Relaxed structures from a DFT study of Ir(acac)(CO)2 adsorbed on Ir(111) precovered with 2.5 acac per nm²

They can include metastable forms and reference structures, such as a clean host or a free molecule. Learned potentials proposed many of the starting structures, and made any amorphous part.

A slab (C27H35Ir151O12), relaxed in rev-vdW-DF2 with the first 100 atoms held:
225
Lattice="13.643 0 0 -6.8215 11.8152 0 0 0 32.5" pbc="T T F"
Ir 1.364 0.788 6
Ir 4.093 0.788 6
Ir 6.821 0.788 6
Ir 9.55 0.788 6
Ir 12.279 0.788 6
Ir 0 3.151 6
Ir 2.729 3.151 6
Ir 5.457 3.151 6
Ir 8.186 3.151 6
Ir 10.914 3.151 6
Ir -1.364 5.514 6
Ir 1.364 5.514 6
Ir 4.093 5.514 6
Ir 6.822 5.514 6
Ir 9.55 5.514 6
Ir -2.729 7.877 6
Ir 0 7.877 6
Ir 2.729 7.877 6
Ir 5.457 7.877 6
Ir 8.186 7.877 6
Ir -4.093 10.24 6
Ir -1.364 10.24 6
Ir 1.364 10.24 6
Ir 4.093 10.24 6
Ir 6.822 10.24 6
Ir 0 0 8.228
Ir 2.729 0 8.228
Ir 5.457 0 8.228
Ir 8.186 0 8.228
Ir 10.914 0 8.228
Ir -1.364 2.363 8.228
Ir 1.364 2.363 8.228
Ir 4.093 2.363 8.228
Ir 6.822 2.363 8.228
Ir 9.55 2.363 8.228
Ir -2.729 4.726 8.228
Ir 0 4.726 8.228
Ir 2.729 4.726 8.228
Ir 5.457 4.726 8.228
Ir 8.186 4.726 8.228
Ir -4.093 7.089 8.228
Ir -1.364 7.089 8.228
Ir 1.364 7.089 8.228
Ir 4.093 7.089 8.228
Ir 6.821 7.089 8.228
Ir -5.457 9.452 8.228
Ir -2.729 9.452 8.228
Ir 0 9.452 8.228
Ir 2.729 9.452 8.228
Ir 5.457 9.452 8.228
Ir 0 1.575 10.456
Ir 2.729 1.575 10.456
Ir 5.457 1.575 10.456
Ir 8.186 1.575 10.456
Ir 10.914 1.575 10.456
Ir -1.364 3.938 10.456
Ir 1.364 3.938 10.456
Ir 4.093 3.938 10.456
Ir 6.822 3.938 10.456
Ir 9.55 3.938 10.456
Ir -2.729 6.301 10.456
Ir 0 6.301 10.456
Ir 2.729 6.301 10.456
Ir 5.457 6.301 10.456
Ir 8.186 6.301 10.456
Ir -4.093 8.665 10.456
Ir -1.364 8.665 10.456
Ir 1.364 8.665 10.456
Ir 4.093 8.665 10.456
Ir 6.821 8.665 10.456
Ir -5.457 11.027 10.456
Ir -2.729 11.027 10.456
Ir 0 11.027 10.456
Ir 2.729 11.027 10.456
Ir 5.457 11.027 10.456
Ir 1.364 0.788 12.684
Ir 4.093 0.788 12.684
Ir 6.821 0.788 12.684
Ir 9.55 0.788 12.684
Ir 12.279 0.788 12.684
Ir 0 3.151 12.684
Ir 2.729 3.151 12.684
Ir 5.457 3.151 12.684
Ir 8.186 3.151 12.684
Ir 10.914 3.151 12.684
Ir -1.364 5.514 12.684
Ir 1.364 5.514 12.684
Ir 4.093 5.514 12.684
Ir 6.822 5.514 12.684
Ir 9.55 5.514 12.684
Ir -2.729 7.877 12.684
Ir 0 7.877 12.684
Ir 2.729 7.877 12.684
Ir 5.457 7.877 12.684
Ir 8.186 7.877 12.684
Ir -4.093 10.24 12.684
Ir -1.364 10.24 12.684
Ir 1.364 10.24 12.684
Ir 4.093 10.24 12.684
Ir 6.822 10.24 12.684
Ir 5.457 0.015 14.925
Ir 9.529 2.334 14.908
Ir 1.357 2.373 14.897
Ir 4.096 2.372 14.897
Ir 12.26 2.352 14.882
Ir -0.002 4.727 14.902
Ir 2.717 4.734 14.931
Ir 5.452 4.716 14.902
Ir 8.173 4.712 14.908
Ir 10.904 4.724 14.875
Ir -4.086 7.108 14.89
Ir -1.359 7.093 14.904
Ir 1.358 7.085 14.905
Ir 4.076 7.086 14.896
Ir 6.829 7.103 14.897
Ir -2.731 9.451 14.893
Ir -0.018 9.453 14.925
Ir 2.724 9.489 14.92
Ir 5.46 9.463 14.915
Ir 8.183 9.453 14.929
Ir -4.106 11.805 14.895
Ir 1.348 11.81 14.942
Ir 4.088 11.812 14.906
Ir 6.813 11.799 14.91
Ir 6.823 2.352 14.979
Ir -0.029 1.602 17.047
Ir 2.686 1.56 17.027
Ir -2.74 6.255 17.048
Ir 5.463 6.335 17.036
Ir 4.085 8.635 17.05
Ir 1.371 8.661 17.041
Ir 5.419 1.589 17.121
Ir 10.936 1.589 17.075
Ir -1.408 3.906 17.051
Ir 1.358 3.898 17.124
Ir 4.091 3.951 17.133
Ir 6.839 3.985 17.128
Ir 9.562 3.958 17.069
Ir 0.003 6.266 17.146
Ir 2.747 6.314 17.129
Ir 8.211 6.306 17.063
Ir -1.342 8.578 17.094
Ir 6.851 8.626 17.129
Ir -5.437 11.027 17.092
Ir -2.745 11.033 17.093
Ir -0.043 10.983 17.118
Ir -4.042 8.661 17.207
Ir 5.475 11.004 17.182
Ir 8.136 1.618 17.299
Ir 2.74 10.969 17.283
O -1.858 8.369 19.064
C -3.059 9.062 19.142
C -2.73 10.577 19.133
O 4.916 1.586 19.205
O 6.644 4.334 19.238
C 2.601 10.79 19.236
O -0.323 10.919 19.216
O -5.581 11.305 19.247
Ir 9.83 0.939 19.343
C 7.932 1.589 19.261
O 1.082 3.947 19.279
C 4.251 3.911 19.273
C 0.178 6.186 19.267
O 2.567 6.602 19.282
O 6.613 8.567 19.264
C 5.712 10.809 19.326
C 6.884 11.668 19.57
C 4.231 2.5 19.727
H 3.404 4.439 19.725
C 5.507 4.574 19.716
H -0.681 6.694 19.727
H -3.522 11.132 19.651
C 0.268 4.787 19.759
C 1.439 6.779 19.808
C -1.421 10.819 19.804
O 10.134 2.954 19.925
C 5.966 9.455 19.861
H 4.861 11.237 19.872
H 0.625 1.843 20.129
H -4.237 7.536 20.119
O 2.43 9.961 20.083
O 7.285 1.837 20.229
C -3.918 8.572 20.293
C -0.093 1.071 20.427
H 12.526 1.463 20.377
H 10.335 5.438 20.434
H -4.81 9.201 20.399
H 8.615 5.082 20.534
H -1.359 3.732 20.599
H 4.657 6.304 20.601
H 3.074 1.119 20.905
C 5.411 5.541 20.857
C 3.437 2.153 20.956
C -0.534 4.369 20.956
H 6.382 6.016 21.042
H 0.744 8.389 21.001
H 2.591 2.841 21.078
C 9.847 3.454 21.073
C 9.579 4.929 21.05
C 1.352 7.48 21.128
H -3.335 8.61 21.235
H 4.375 9.133 21.223
C 5.478 9.179 21.252
C -1.353 10.856 21.306
O 10.191 0.525 21.407
H 0.108 0.779 21.479
H -0.962 5.225 21.491
H 2.343 7.771 21.492
H 0.079 3.759 21.637
H 5.89 8.241 21.638
H -0.484 11.445 21.628
H -1.231 9.818 21.661
H -2.279 11.249 21.744
H 4.098 2.251 21.836
H 5.059 5.025 21.768
H 0.841 6.837 21.864
H 5.731 10.018 21.92
H 9.54 5.371 22.055
C 9.797 2.724 22.271
C 10.03 1.346 22.381
H 9.599 3.278 23.188
C 10.102 0.703 23.744
H 2.529 11.717 23.805
H 11.087 0.23 23.873
H 9.94 1.423 24.555

A slab (C27H35Ir151O12), relaxed in rev-vdW-DF2 with the first 100 atoms held:
225
Lattice="13.643 0 0 -6.8215 11.8152 0 0 0 32.5" pbc="T T F"
Ir 1.364 0.788 6
Ir 4.093 0.788 6
Ir 6.821 0.788 6
Ir 9.55 0.788 6
Ir 12.279 0.788 6
Ir 0 3.151 6
Ir 2.729 3.151 6
Ir 5.457 3.151 6
Ir 8.186 3.151 6
Ir 10.914 3.151 6
Ir -1.364 5.514 6
Ir 1.364 5.514 6
Ir 4.093 5.514 6
Ir 6.822 5.514 6
Ir 9.55 5.514 6
Ir -2.729 7.877 6
Ir 0 7.877 6
Ir 2.729 7.877 6
Ir 5.457 7.877 6
Ir 8.186 7.877 6
Ir -4.093 10.24 6
Ir -1.364 10.24 6
Ir 1.364 10.24 6
Ir 4.093 10.24 6
Ir 6.822 10.24 6
Ir 0 0 8.228
Ir 2.729 0 8.228
Ir 5.457 0 8.228
Ir 8.186 0 8.228
Ir 10.914 0 8.228
Ir -1.364 2.363 8.228
Ir 1.364 2.363 8.228
Ir 4.093 2.363 8.228
Ir 6.822 2.363 8.228
Ir 9.55 2.363 8.228
Ir -2.729 4.726 8.228
Ir 0 4.726 8.228
Ir 2.729 4.726 8.228
Ir 5.457 4.726 8.228
Ir 8.186 4.726 8.228
Ir -4.093 7.089 8.228
Ir -1.364 7.089 8.228
Ir 1.364 7.089 8.228
Ir 4.093 7.089 8.228
Ir 6.821 7.089 8.228
Ir -5.457 9.452 8.228
Ir -2.729 9.452 8.228
Ir 0 9.452 8.228
Ir 2.729 9.452 8.228
Ir 5.457 9.452 8.228
Ir 0 1.575 10.456
Ir 2.729 1.575 10.456
Ir 5.457 1.575 10.456
Ir 8.186 1.575 10.456
Ir 10.914 1.575 10.456
Ir -1.364 3.938 10.456
Ir 1.364 3.938 10.456
Ir 4.093 3.938 10.456
Ir 6.822 3.938 10.456
Ir 9.55 3.938 10.456
Ir -2.729 6.301 10.456
Ir 0 6.301 10.456
Ir 2.729 6.301 10.456
Ir 5.457 6.301 10.456
Ir 8.186 6.301 10.456
Ir -4.093 8.665 10.456
Ir -1.364 8.665 10.456
Ir 1.364 8.665 10.456
Ir 4.093 8.665 10.456
Ir 6.821 8.665 10.456
Ir -5.457 11.027 10.456
Ir -2.729 11.027 10.456
Ir 0 11.027 10.456
Ir 2.729 11.027 10.456
Ir 5.457 11.027 10.456
Ir 1.364 0.788 12.684
Ir 4.093 0.788 12.684
Ir 6.821 0.788 12.684
Ir 9.55 0.788 12.684
Ir 12.279 0.788 12.684
Ir 0 3.151 12.684
Ir 2.729 3.151 12.684
Ir 5.457 3.151 12.684
Ir 8.186 3.151 12.684
Ir 10.914 3.151 12.684
Ir -1.364 5.514 12.684
Ir 1.364 5.514 12.684
Ir 4.093 5.514 12.684
Ir 6.822 5.514 12.684
Ir 9.55 5.514 12.684
Ir -2.729 7.877 12.684
Ir 0 7.877 12.684
Ir 2.729 7.877 12.684
Ir 5.457 7.877 12.684
Ir 8.186 7.877 12.684
Ir -4.093 10.24 12.684
Ir -1.364 10.24 12.684
Ir 1.364 10.24 12.684
Ir 4.093 10.24 12.684
Ir 6.822 10.24 12.684
Ir 0.005 0.005 14.913
Ir 8.188 0 14.933
Ir 9.548 2.35 14.892
Ir 1.356 2.359 14.897
Ir 4.093 2.368 14.897
Ir 6.853 2.359 14.915
Ir -2.72 4.719 14.907
Ir 0.003 4.719 14.895
Ir 2.734 4.721 14.925
Ir 5.45 4.731 14.916
Ir 8.189 4.758 14.912
Ir -4.104 7.113 14.923
Ir -1.363 7.1 14.872
Ir 1.378 7.105 14.91
Ir 4.091 7.083 14.912
Ir 6.808 7.079 14.928
Ir 8.172 9.447 14.903
Ir -2.738 9.47 14.909
Ir -0.001 9.462 14.891
Ir 5.453 9.451 14.875
Ir -4.105 11.797 14.917
Ir -1.356 11.813 14.894
Ir 4.084 11.814 14.89
Ir -1.36 2.362 14.955
Ir 2.708 9.484 14.98
Ir 2.723 1.546 17.048
Ir 5.453 1.595 17.03
Ir -2.715 6.286 17.05
Ir -0.027 6.295 17.019
Ir 5.464 11 17.049
Ir -0.008 1.532 17.138
Ir 10.919 1.583 17.066
Ir -1.395 3.93 17.142
Ir 1.338 3.911 17.13
Ir 4.065 3.878 17.119
Ir 6.843 3.936 17.056
Ir 9.542 3.965 17.063
Ir 2.7 6.273 17.099
Ir 8.187 6.291 17.14
Ir -1.345 8.641 17.121
Ir 1.363 8.619 17.121
Ir 6.778 8.641 17.111
Ir -4.022 8.675 17.092
Ir 4.121 8.663 17.051
Ir -0.04 11.005 17.14
Ir -2.729 11.065 17.096
Ir 5.418 6.271 17.191
Ir -5.487 10.957 17.225
Ir 8.15 1.605 17.297
Ir 2.765 10.973 17.326
O 0.687 8.324 19.042
C -0.562 8.907 19.091
O -4.179 9.127 19.057
C -5.359 9.863 19.136
C 7.85 1.454 19.192
C 1.198 3.858 19.244
O 2.735 6.469 19.209
C 7.151 8.814 19.152
C -0.361 10.456 19.189
O -2.584 11.317 19.187
O 0.294 1.621 19.314
O 4.382 3.85 19.276
O -1.175 4.33 19.285
C 5.116 6.152 19.316
O 8.194 6.6 19.257
C 2.868 10.784 19.26
Ir 9.829 1.014 19.367
H 2.076 4.333 19.695
C 5.164 4.723 19.742
H 6.274 9.188 19.709
C 1.075 2.48 19.786
C -0.027 4.539 19.751
C 3.814 6.666 19.811
C 7.74 7.616 19.834
H 0.534 10.621 19.802
C -1.515 11.098 19.812
H 5.898 6.683 19.866
H -1.586 7.207 19.92
O 7.098 1.529 20.117
O 9.834 2.923 20.158
C -1.438 8.269 20.154
H -2.429 8.742 20.178
O 2.907 10.015 20.169
H -4.558 11.547 20.181
C -5.367 10.823 20.299
H -6.33 11.346 20.332
H 7.136 4.459 20.478
H 10.163 5.403 20.647
H 0.644 6.361 20.564
H 2.929 2.027 20.691
O 11.275 0.508 20.753
C 6.101 4.343 20.848
C 0.143 5.445 20.93
C 1.884 2.18 21.018
H 5.955 3.3 21.142
H 4.399 8.226 21.144
H -0.951 8.359 21.146
C 10.497 3.355 21.165
C 3.764 7.325 21.156
C 7.864 7.638 21.338
H -5.205 10.279 21.25
C -1.541 11.417 21.282
H 4.905 0.623 21.434
H -0.819 5.713 21.374
H 2.74 7.633 21.397
H 1.53 1.285 21.538
C 10.166 4.77 21.547
H 8.85 8.068 21.586
C 11.701 1.249 21.716
H 1.889 3.043 21.7
H 0.803 4.988 21.684
H 5.979 5.019 21.71
H 7.827 6.622 21.747
H -0.55 11.322 21.738
H 7.091 8.266 21.8
H -2.242 10.722 21.774
C 11.402 2.599 21.925
H 4.163 6.646 21.929
H 9.147 4.785 21.964
H 6.421 11.654 22.22
H -2.787 5.171 22.3
C 12.541 0.512 22.727
H 11.858 3.085 22.788
H 5.054 11.702 23.343
H -0.555 1.197 23.388

A slab (C27H35Ir151O12), relaxed in rev-vdW-DF2 with the first 100 atoms held:
225
Lattice="13.643 0 0 -6.8215 11.8152 0 0 0 32.5" pbc="T T F"
Ir 1.364 0.788 6
Ir 4.093 0.788 6
Ir 6.821 0.788 6
Ir 9.55 0.788 6
Ir 12.279 0.788 6
Ir 0 3.151 6
Ir 2.729 3.151 6
Ir 5.457 3.151 6
Ir 8.186 3.151 6
Ir 10.914 3.151 6
Ir -1.364 5.514 6
Ir 1.364 5.514 6
Ir 4.093 5.514 6
Ir 6.822 5.514 6
Ir 9.55 5.514 6
Ir -2.729 7.877 6
Ir 0 7.877 6
Ir 2.729 7.877 6
Ir 5.457 7.877 6
Ir 8.186 7.877 6
Ir -4.093 10.24 6
Ir -1.364 10.24 6
Ir 1.364 10.24 6
Ir 4.093 10.24 6
Ir 6.822 10.24 6
Ir 0 0 8.228
Ir 2.729 0 8.228
Ir 5.457 0 8.228
Ir 8.186 0 8.228
Ir 10.914 0 8.228
Ir -1.364 2.363 8.228
Ir 1.364 2.363 8.228
Ir 4.093 2.363 8.228
Ir 6.822 2.363 8.228
Ir 9.55 2.363 8.228
Ir -2.729 4.726 8.228
Ir 0 4.726 8.228
Ir 2.729 4.726 8.228
Ir 5.457 4.726 8.228
Ir 8.186 4.726 8.228
Ir -4.093 7.089 8.228
Ir -1.364 7.089 8.228
Ir 1.364 7.089 8.228
Ir 4.093 7.089 8.228
Ir 6.821 7.089 8.228
Ir -5.457 9.452 8.228
Ir -2.729 9.452 8.228
Ir 0 9.452 8.228
Ir 2.729 9.452 8.228
Ir 5.457 9.452 8.228
Ir 0 1.575 10.456
Ir 2.729 1.575 10.456
Ir 5.457 1.575 10.456
Ir 8.186 1.575 10.456
Ir 10.914 1.575 10.456
Ir -1.364 3.938 10.456
Ir 1.364 3.938 10.456
Ir 4.093 3.938 10.456
Ir 6.822 3.938 10.456
Ir 9.55 3.938 10.456
Ir -2.729 6.301 10.456
Ir 0 6.301 10.456
Ir 2.729 6.301 10.456
Ir 5.457 6.301 10.456
Ir 8.186 6.301 10.456
Ir -4.093 8.665 10.456
Ir -1.364 8.665 10.456
Ir 1.364 8.665 10.456
Ir 4.093 8.665 10.456
Ir 6.821 8.665 10.456
Ir -5.457 11.027 10.456
Ir -2.729 11.027 10.456
Ir 0 11.027 10.456
Ir 2.729 11.027 10.456
Ir 5.457 11.027 10.456
Ir 1.364 0.788 12.684
Ir 4.093 0.788 12.684
Ir 6.821 0.788 12.684
Ir 9.55 0.788 12.684
Ir 12.279 0.788 12.684
Ir 0 3.151 12.684
Ir 2.729 3.151 12.684
Ir 5.457 3.151 12.684
Ir 8.186 3.151 12.684
Ir 10.914 3.151 12.684
Ir -1.364 5.514 12.684
Ir 1.364 5.514 12.684
Ir 4.093 5.514 12.684
Ir 6.822 5.514 12.684
Ir 9.55 5.514 12.684
Ir -2.729 7.877 12.684
Ir 0 7.877 12.684
Ir 2.729 7.877 12.684
Ir 5.457 7.877 12.684
Ir 8.186 7.877 12.684
Ir -4.093 10.24 12.684
Ir -1.364 10.24 12.684
Ir 1.364 10.24 12.684
Ir 4.093 10.24 12.684
Ir 6.822 10.24 12.684
Ir 5.438 0.004 14.931
Ir 10.91 0.008 14.893
Ir 13.639 0.001 14.865
Ir -1.355 2.368 14.909
Ir 1.356 2.38 14.898
Ir 4.096 2.367 14.893
Ir 6.817 2.357 14.898
Ir 9.551 2.378 14.905
Ir -2.729 4.727 14.903
Ir 0.004 4.744 14.899
Ir 2.709 4.735 14.947
Ir 5.443 4.713 14.939
Ir 8.215 4.704 14.94
Ir -4.089 7.096 14.88
Ir -1.36 7.106 14.91
Ir 1.373 7.092 14.918
Ir 4.111 7.074 14.946
Ir 6.813 7.087 14.915
Ir 2.727 9.448 14.916
Ir 5.453 9.436 14.913
Ir 8.187 9.435 14.895
Ir -2.729 9.453 14.927
Ir -0.009 9.456 14.919
Ir -4.088 11.813 14.877
Ir 1.373 11.809 14.928
Ir 2.729 1.546 17.021
Ir -1.36 3.956 17.049
Ir -2.752 6.328 17.041
Ir 8.218 6.319 17.038
Ir -5.485 11.039 17.016
Ir 5.462 11.039 17.029
Ir 0.009 1.508 17.137
Ir 8.176 1.565 17.07
Ir 10.904 1.566 17.07
Ir 4.023 3.9 17.082
Ir 6.837 3.93 17.12
Ir 0 6.311 17.087
Ir 2.739 6.31 17.115
Ir 5.487 6.276 17.129
Ir 1.356 8.692 17.08
Ir 6.825 8.684 17.112
Ir -2.749 11.044 17.139
Ir 2.73 11.038 17.134
Ir -0.015 11.088 17.078
Ir 1.284 3.908 17.212
Ir -4.122 8.672 17.191
Ir -1.37 8.669 17.164
Ir 4.087 8.677 17.162
Ir 5.465 1.626 17.251
Ir 9.538 3.979 17.414
O 4.079 3.447 19.066
O -0.982 3.87 19.11
C 0.508 1.956 19.185
C 5.254 2.714 19.158
C 0.404 3.45 19.175
C 6.44 3.716 19.159
O -0.154 6.358 19.175
O 2.818 6.503 19.191
O 1.236 8.88 19.213
O -3.094 10.93 19.239
O 3.087 10.936 19.229
H 1.561 1.65 19.312
C 9.641 4.437 19.265
O 5.631 6.01 19.267
C -1.122 8.533 19.304
O 6.974 8.603 19.256
C 3.935 8.658 19.265
C -4.26 8.793 19.293
Ir 10.894 2.769 19.516
H 4.978 8.472 19.617
C 0.1 9.299 19.606
H 7.279 3.272 19.711
H -3.604 7.981 19.678
C 6.011 4.965 19.845
C -0.907 7.154 19.777
H -5.744 11.339 19.837
C 3.208 7.474 19.866
C 8.043 8.46 19.885
H -1.934 8.984 19.868
C 3.554 9.982 19.882
C -3.686 10.056 19.912
C -0.338 1.118 19.983
H 4.412 1.014 20.162
C 9.463 1.927 20.242
O 9.281 5.16 20.157
C 5.206 1.751 20.326
H 6.267 10.821 20.329
H 6.168 1.241 20.442
H 2.151 3.669 20.393
C 1.115 4.038 20.383
H 1.134 5.127 20.357
C -6.623 11.61 20.437
O 12.146 1.409 20.451
H 0.87 11.106 20.482
C 0.048 10.397 20.623
H -0.91 10.926 20.574
O 8.608 1.425 20.859
H -2.54 6.408 20.932
C -1.488 6.708 21.088
H 7.954 6.741 21.068
C 7.94 7.829 21.242
H 4.984 2.299 21.262
H 0.598 3.698 21.304
C 5.946 4.955 21.347
C 3.806 10.296 21.338
C 2.999 7.323 21.351
C -3.674 10.283 21.407
H 4.125 11.344 21.42
H -0.953 5.824 21.458
H -6.35 11.695 21.505
H 5.081 4.336 21.639
H 2.703 6.29 21.566
H 0.133 9.95 21.635
H -3.247 11.27 21.624
H 5.801 5.965 21.746
H 2.197 8 21.683
H 6.99 8.097 21.726
H 6.846 4.493 21.776
H -1.469 7.516 21.836
H 4.561 9.637 21.785
H -4.677 10.221 21.844
H 3.906 7.576 21.917
H 8.787 8.053 21.898
H -3.057 9.512 21.899
H 2.869 10.189 21.908

A slab (C27H35Ir151O12), relaxed in rev-vdW-DF2 with the first 100 atoms held:
225
Lattice="13.643 0 0 -6.8215 11.8152 0 0 0 32.5" pbc="T T F"
Ir 1.364 0.788 6
Ir 4.093 0.788 6
Ir 6.821 0.788 6
Ir 9.55 0.788 6
Ir 12.279 0.788 6
Ir 0 3.151 6
Ir 2.729 3.151 6
Ir 5.457 3.151 6
Ir 8.186 3.151 6
Ir 10.914 3.151 6
Ir -1.364 5.514 6
Ir 1.364 5.514 6
Ir 4.093 5.514 6
Ir 6.822 5.514 6
Ir 9.55 5.514 6
Ir -2.729 7.877 6
Ir 0 7.877 6
Ir 2.729 7.877 6
Ir 5.457 7.877 6
Ir 8.186 7.877 6
Ir -4.093 10.24 6
Ir -1.364 10.24 6
Ir 1.364 10.24 6
Ir 4.093 10.24 6
Ir 6.822 10.24 6
Ir 0 0 8.228
Ir 2.729 0 8.228
Ir 5.457 0 8.228
Ir 8.186 0 8.228
Ir 10.914 0 8.228
Ir -1.364 2.363 8.228
Ir 1.364 2.363 8.228
Ir 4.093 2.363 8.228
Ir 6.822 2.363 8.228
Ir 9.55 2.363 8.228
Ir -2.729 4.726 8.228
Ir 0 4.726 8.228
Ir 2.729 4.726 8.228
Ir 5.457 4.726 8.228
Ir 8.186 4.726 8.228
Ir -4.093 7.089 8.228
Ir -1.364 7.089 8.228
Ir 1.364 7.089 8.228
Ir 4.093 7.089 8.228
Ir 6.821 7.089 8.228
Ir -5.457 9.452 8.228
Ir -2.729 9.452 8.228
Ir 0 9.452 8.228
Ir 2.729 9.452 8.228
Ir 5.457 9.452 8.228
Ir 0 1.575 10.456
Ir 2.729 1.575 10.456
Ir 5.457 1.575 10.456
Ir 8.186 1.575 10.456
Ir 10.914 1.575 10.456
Ir -1.364 3.938 10.456
Ir 1.364 3.938 10.456
Ir 4.093 3.938 10.456
Ir 6.822 3.938 10.456
Ir 9.55 3.938 10.456
Ir -2.729 6.301 10.456
Ir 0 6.301 10.456
Ir 2.729 6.301 10.456
Ir 5.457 6.301 10.456
Ir 8.186 6.301 10.456
Ir -4.093 8.665 10.456
Ir -1.364 8.665 10.456
Ir 1.364 8.665 10.456
Ir 4.093 8.665 10.456
Ir 6.821 8.665 10.456
Ir -5.457 11.027 10.456
Ir -2.729 11.027 10.456
Ir 0 11.027 10.456
Ir 2.729 11.027 10.456
Ir 5.457 11.027 10.456
Ir 1.364 0.788 12.684
Ir 4.093 0.788 12.684
Ir 6.821 0.788 12.684
Ir 9.55 0.788 12.684
Ir 12.279 0.788 12.684
Ir 0 3.151 12.684
Ir 2.729 3.151 12.684
Ir 5.457 3.151 12.684
Ir 8.186 3.151 12.684
Ir 10.914 3.151 12.684
Ir -1.364 5.514 12.684
Ir 1.364 5.514 12.684
Ir 4.093 5.514 12.684
Ir 6.822 5.514 12.684
Ir 9.55 5.514 12.684
Ir -2.729 7.877 12.684
Ir 0 7.877 12.684
Ir 2.729 7.877 12.684
Ir 5.457 7.877 12.684
Ir 8.186 7.877 12.684
Ir -4.093 10.24 12.684
Ir -1.364 10.24 12.684
Ir 1.364 10.24 12.684
Ir 4.093 10.24 12.684
Ir 6.822 10.24 12.684
Ir 10.914 0.001 14.906
Ir 13.636 0.009 14.928
Ir -1.345 2.367 14.903
Ir 1.359 2.361 14.912
Ir 4.104 2.361 14.922
Ir 6.816 2.369 14.909
Ir 9.553 2.365 14.874
Ir -2.718 4.731 14.887
Ir 0.003 4.721 14.904
Ir 2.728 4.711 14.931
Ir 5.455 4.716 14.917
Ir 8.178 4.722 14.898
Ir -4.09 7.108 14.915
Ir -1.348 7.09 14.924
Ir 1.345 7.077 14.908
Ir 4.085 7.098 14.885
Ir 6.818 7.104 14.897
Ir 8.177 9.434 14.932
Ir -2.723 9.454 14.899
Ir -0.003 9.457 14.906
Ir 2.729 9.469 14.907
Ir 5.447 9.463 14.901
Ir -4.094 11.803 14.888
Ir -1.358 11.813 14.933
Ir 1.361 11.806 14.948
Ir -2.762 6.298 17.049
Ir 5.446 6.301 17.037
Ir -5.468 11.045 17.046
Ir 2.724 1.547 17.057
Ir -0.025 1.572 17.135
Ir 5.425 1.564 17.12
Ir 8.227 1.604 17.053
Ir 10.903 1.623 17.056
Ir 4.072 3.939 17.13
Ir 9.558 3.941 17.069
Ir -0.007 6.33 17.134
Ir 2.731 6.319 17.063
Ir 8.183 6.277 17.058
Ir -4.131 8.648 17.126
Ir 1.393 8.642 17.057
Ir 6.811 8.623 17.12
Ir -1.354 8.668 17.13
Ir -0.002 11.045 17.124
Ir 2.718 11.035 17.137
Ir 5.447 11.036 17.13
Ir 1.367 3.922 17.153
Ir 6.832 3.948 17.187
Ir -1.376 3.974 17.177
Ir 4.095 8.651 17.175
Ir -2.774 11.006 17.172
C -0.652 4.558 19.127
O -0.477 5.929 19.081
O 6.219 8.396 19.071
C 4.975 8.987 19.122
O -4.025 9.256 19.057
C -2.91 10.071 19.123
O 5.747 1.652 19.249
C 0.773 3.923 19.204
C -1.667 9.143 19.186
C 5.196 10.529 19.18
O 0.086 10.776 19.211
O 2.92 11.262 19.25
O 0.217 1.589 19.256
C 6.589 3.91 19.325
O 4.187 4.162 19.284
C 6.695 2.451 19.547
H -1.926 8.222 19.732
C -0.464 9.756 19.722
H 6.131 10.731 19.723
C 0.802 2.586 19.778
C 5.292 4.403 19.828
H 7.42 4.436 19.807
H 1.433 4.607 19.763
C 4.078 11.253 19.761
H 3.956 7.318 20.03
H 8.051 0.891 20.149
H -2.576 4.726 20.081
H -4.002 11.636 20.101
H 4.597 -0.001 20.229
H 11.798 3.103 20.216
C -1.632 4.181 20.229
C 4.117 8.386 20.226
C -3.054 11.095 20.233
H 8.727 2.563 20.268
O 8.607 6.393 20.338
H 3.134 8.872 20.269
C 7.83 1.938 20.388
H 0.389 8.124 20.76
H 11.927 0.864 20.946
H 2.611 2.483 20.868
H 5.85 6.1 20.97
C 0.162 9.187 20.957
C 11.097 0.148 21.065
C 1.532 2.349 21.066
C 5.306 5.153 21.126
H -1.22 4.462 21.216
C 8.964 7.131 21.151
H 4.629 8.504 21.202
H 1.079 9.729 21.218
H -3.086 10.564 21.206
H 10.188 0.671 21.384
H 1.356 1.333 21.44
H 7.509 1.999 21.448
H 4.286 5.368 21.467
H 1.246 3.099 21.82
H -0.554 9.217 21.794
H 4.596 11.243 21.836
H 5.859 4.588 21.893
O 7.187 10.024 22.097
C 8.093 9.317 22.239
H 0.027 6.224 22.407
Ir -4.083 8.239 22.498
O -2.43 7.07 22.755
C -0.339 6.255 23.445
C -1.44 7.273 23.549
H -0.742 5.256 23.673
O -3.388 9.461 23.98
H 0.495 6.473 24.122
C -1.328 8.343 24.449
C -2.277 9.358 24.622
H -0.427 8.391 25.059
H -2.011 11.424 25.091
C -2.036 10.459 25.618
H -1.098 10.323 26.168
H -2.874 10.501 26.328
